Relaxed structures: CrPd4

Films of CrPd4 with (110) faces were cut to different thicknesses. Each has the bulk's composition, and bare surfaces. Indices refer to the conventional cell of the ordered crystal (I4/m). On the cubic axes of the simpler crystal in which Cr and Pd aren't told apart, (110) is of the type {210}. The in-plane lattice was held at the bulk's, and all atoms relaxed.

The (110) surface of CrPd4 (I4/m), 4.3 Å film, spin-polarized, not the ground state, relaxed in r2SCAN:
5
Lattice="3.9143 0 0 -1.9572 4.353 0 0 0 16.4257" pbc="T T F"
Pd 0 0.78 6.659
Pd 1.957 2.543 7.294
Cr 1.957 0 8.213
Pd 0 1.81 9.131
Pd 1.957 3.573 9.767

The (110) surface of CrPd4 (I4/m), 4.3 Å film, spin-polarized, not the ground state, relaxed in PBEsol:
5
Lattice="3.8568 0 0 -1.9284 4.3039 0 0 0 16.4257" pbc="T T F"
Pd 0 0.77 6.659
Pd 1.928 2.521 7.315
Cr 1.928 0 8.213
Pd 0 1.783 9.11
Pd 1.928 3.534 9.767

The (110) surface of CrPd4 (I4/m), 8.6 Å film, spin-polarized, not the ground state, relaxed in r2SCAN:
10
Lattice="3.9143 0 0 -1.9572 4.353 0 0 0 20.7296" pbc="T T F"
Pd 0 0.785 6.592
Pd 1.957 2.552 7.299
Cr 0 4.304 8.165
Pd 0 1.733 9.077
Pd 1.957 3.493 9.895
Pd 1.957 0.86 10.835
Pd 0 2.62 11.653
Cr 0 0.049 12.565
Pd 1.957 1.801 13.43
Pd 0 3.568 14.138

The (110) surface of CrPd4 (I4/m), 8.6 Å film, spin-polarized, not the ground state, relaxed in PBEsol:
10
Lattice="3.8568 0 0 -1.9284 4.3039 0 0 0 20.7296" pbc="T T F"
Pd 0 0.774 6.631
Pd 1.928 2.536 7.349
Cr 0 4.27 8.195
Pd 0 1.726 9.082
Pd 1.928 3.462 9.914
Pd 1.928 0.842 10.816
Pd 0 2.578 11.648
Cr 0 0.033 12.535
Pd 1.928 1.768 13.38
Pd 0 3.53 14.099

The (110) surface of CrPd4 (I4/m), 12.9 Å film, spin-polarized, not the ground state, relaxed in r2SCAN:
15
Lattice="3.9143 0 0 -1.9572 4.353 0 0 0 25.0335" pbc="T T F"
Pd 0 0.78 6.577
Pd 1.957 2.547 7.291
Cr 0 4.292 8.135
Pd 0 1.717 9.062
Pd 1.957 3.473 9.89
Pd 1.957 0.84 10.803
Pd 0 2.596 11.649
Cr 0 0 12.517
Pd 1.957 1.757 13.384
Pd 0 3.513 14.23
Pd 0 0.88 15.144
Pd 1.957 2.636 15.971
Cr 1.957 0.061 16.898
Pd 0 1.805 17.743
Pd 1.957 3.573 18.456

The (110) surface of CrPd4 (I4/m), 12.9 Å film, spin-polarized, not the ground state, relaxed in PBEsol:
15
Lattice="3.8568 0 0 -1.9284 4.3039 0 0 0 25.0335" pbc="T T F"
Pd 0 0.775 6.639
Pd 1.928 2.535 7.361
Cr 0 4.263 8.187
Pd 0 1.718 9.09
Pd 1.928 3.452 9.932
Pd 1.928 0.839 10.821
Pd 0 2.578 11.665
Cr 0 0 12.517
Pd 1.928 1.726 13.369
Pd 0 3.464 14.212
Pd 0 0.852 15.101
Pd 1.928 2.586 15.943
Cr 1.928 0.041 16.846
Pd 0 1.768 17.673
Pd 1.928 3.529 18.395
